Relaxed crystal structures

Mg2ZnSe2S (P21), relaxed in r2SCAN+rVV10:
{"group": "P2_1", "cell": {"a": 7.057, "b": 6.608, "c": 7.017, "beta": 119.84}, "sites": [["Mg", "2a", 0.3445, -0.0185, 0.3411], ["Mg", "2a", -0.0079, 0, 0.67], ["Zn", "2a", 0.3371, 0.4977, 0.0114], ["S", "2a", 0.3374, 0.6108, 0.3273], ["Se", "2a", 0.0071, 0.6118, 0.6793], ["Se", "2a", 0.345, 0.1264, 0.0029]]}

Mg2ZnSe2S (P21), relaxed in r2SCANh:
{"group": "P2_1", "cell": {"a": 7.073, "b": 6.622, "c": 7.039, "beta": 119.86}, "sites": [["Mg", "2a", 0.3445, -0.0185, 0.3412], ["Mg", "2a", -0.0079, -0.0002, 0.67], ["Zn", "2a", 0.3369, 0.4977, 0.011], ["S", "2a", 0.3373, 0.6108, 0.3275], ["Se", "2a", 0.0067, 0.6117, 0.6786], ["Se", "2a", 0.3446, 0.1261, 0.003]]}
